Relaxed surfaces of CuIn3As2Se2 (P-4m2)

Miller indices refer to the conventional cell with roughly a = 4.3 Å, c = 11.9 Å. A slab's termination, or an adsorbate's site, needn't be the most stable one. Unless it was free, the lattice is the bulk crystal's, which may come from another functional.

A (114) slab (10 As, 5 Cu, 15 In and 10 Se atoms), relaxed in r2SCAN+rVV10:
40
Lattice="5.9738 0 0 0 16.7437 0 0 0 23.0859" pbc="T T F"
As 4.635 4.161 6.928
As 4.573 8.463 7.072
Se 4.473 12.656 7.35
Se 4.407 16.484 7.256
In 3.36 2.063 7.73
In 3.331 6.285 7.731
In 3.292 10.526 8.008
Cu 3.307 14.546 8.051
In 5.862 4.13 9.289
Se 1.349 14.293 9.329
As 1.372 1.948 9.387
In 5.843 8.394 9.386
Cu 5.682 12.41 9.379
In 5.907 16.479 9.403
As 1.407 6.26 9.476
Se 1.313 10.579 9.676
In 2.9 14.423 11.442
In 2.885 1.978 11.543
As 4.415 4.124 11.516
Cu 2.876 10.35 11.543
Se 4.393 12.263 11.455
In 2.9 6.277 11.643
Se 4.393 8.437 11.631
As 4.415 16.575 11.57
Se 1.313 10.121 13.41
As 1.407 14.439 13.61
As 1.372 2.007 13.699
In 5.907 4.221 13.683
Cu 5.682 8.29 13.707
In 5.843 12.306 13.7
Se 1.349 6.406 13.757
In 5.862 16.57 13.797
Cu 3.307 6.153 15.035
In 3.292 10.173 15.078
In 3.36 1.893 15.356
In 3.331 14.415 15.354
Se 4.473 8.044 15.736
Se 4.407 4.215 15.83
As 4.573 12.237 16.014
As 4.635 16.539 16.158

A (313) slab (18 As, 9 Cu, 27 In and 18 Se atoms), relaxed in r2SCAN+rVV10 with the first 27 atoms held:
72
Lattice="12.4679 0 0 -1.4311 13.2809 0 0 0 25.5924" pbc="T T F"
Se 7.043 9.492 10.838
In 6.28 0.677 10.962
As 3.4 11.786 11.096
In 2.656 2.973 11.227
As 1.197 0.801 11.358
In 11.5 5.27 11.492
Se 10.022 3.095 11.616
Cu 8.175 7.598 11.859
Se 7.043 5.461 12.102
In 4.849 9.927 12.226
As 3.4 7.756 12.36
In 1.225 12.224 12.491
As -0.234 10.051 12.622
In 11.5 1.239 12.756
Se 8.591 12.346 12.88
Cu 8.175 3.568 13.123
Se 7.043 1.431 13.366
In 4.849 5.897 13.49
As 3.4 3.725 13.624
In 1.225 8.193 13.755
As -0.234 6.021 13.886
In 10.069 10.49 14.02
Se 8.591 8.315 14.144
Cu 6.743 12.818 14.387
Se 5.611 10.681 14.63
In 4.849 1.866 14.754
As 1.969 12.976 14.888
As 4.92 10.528 7.111
As 1.069 12.628 7.224
Se 11.497 1.836 7.745
In 11.884 4.569 7.739
Se 8.229 4.074 8.062
In 3.75 1.205 8.235
As 4.586 6.305 8.277
As 1.217 8.724 8.47
In 6.554 11.741 8.567
In 5.567 8.577 8.712
In 2.635 10.916 8.655
In 0.456 0.035 8.904
Cu 9.646 5.644 8.858
Se 10.034 11.115 9.051
Cu 9.828 2.716 9.202
In 6.364 4.972 9.588
Se 8.619 0.563 9.779
As 4.927 2.659 9.904
In 2.554 6.966 9.92
As 1.156 4.736 9.981
In -0.719 9.363 10.078
Se 10.093 7.245 10.439
Cu 8.256 11.666 10.575
In 1.258 4.273 15.124
As -0.101 1.956 15.182
Se 8.561 4.38 15.416
In 10.191 6.542 15.439
Cu 6.902 8.989 15.79
In 9.919 2.244 15.932
In -0.432 12.933 15.881
Se 5.479 6.696 15.955
In 3.454 11.174 16.027
As 1.957 9.062 16.179
Cu 6.361 4.526 16.288
Se 8.427 0.319 16.731
As 10.4 11.106 16.659
In 2.997 6.764 16.803
In -0.5 9.058 17.061
Se 5.153 2.736 17.166
Cu 6.164 0.698 17.481
As 1.085 5.218 17.649
In 6.874 11.051 17.631
As 11.477 6.616 17.821
Se 7.965 8.869 17.92
Se 4.453 11.827 18.342

A (312) slab (16 As, 8 Cu, 24 In and 16 Se atoms), relaxed in r2SCAN+rVV10 with the first 24 atoms held:
64
Lattice="13.1641 0 0 -5.4218 12.208 0 0 0 24.5274" pbc="T T F"
Cu 9.098 5.502 10.461
In -0.195 11.606 10.461
Se 8.703 3.134 10.845
As -0.899 9.101 10.768
In 1.117 0.496 11.077
In 5.27 6.725 11.148
Se 8.137 10.191 11.38
As 4.575 4.224 11.457
Cu 10.453 1.719 11.764
In 1.16 7.823 11.764
As 0.456 5.318 12.071
Se 4.637 11.56 12.148
In -2.949 8.921 12.38
In 6.625 2.942 12.45
Se 9.492 6.408 12.682
As 5.931 0.442 12.759
In 2.516 4.04 13.066
Cu 6.387 10.144 13.066
As 1.812 1.535 13.373
Se 5.992 7.777 13.45
In -1.594 5.138 13.682
In 2.559 11.368 13.752
Se 10.848 2.625 13.984
As 1.864 8.867 14.062
As 5.856 3.163 7.232
Se -3.766 9.211 7.326
In -4.198 11.982 7.351
As 1.765 4.283 7.774
In 5.86 5.648 7.893
Se 5.782 10.374 8.077
In 3.165 6.391 8.238
As 1.711 11.61 8.629
Cu 12.043 0.156 8.717
Se -2.319 5.425 8.783
In -2.187 7.977 8.805
In 7.384 1.945 8.884
In 3.802 3.046 9.036
Cu 7.74 9.39 9.073
As 3.116 0.532 9.363
In -0.035 4.407 9.63
Se 7.372 6.939 9.607
In 3.85 10.674 9.777
Se 12.238 1.901 10.179
As 3.209 8.102 10.204
In 3.872 0.377 14.478
Cu 7.881 6.736 14.501
As -2.127 9.941 14.726
Se 7.326 3.811 14.893
In 3.974 7.681 15.036
In -0.092 1.593 15.126
Cu 8.88 2.008 15.172
Se 6.834 11.274 15.17
As 3.27 5.201 15.356
In -0.28 8.146 15.35
In 8.666 9.562 15.645
In 4.977 3.325 15.93
Se 3.139 12.113 16.159
As -1.172 5.918 16.255
Cu 4.891 10.546 16.29
In 1.044 4.551 16.495
Se 7.62 7.509 16.735
As 3.666 1.349 17
Se 5.223 8.468 17.195
As 1.321 2.109 17.377
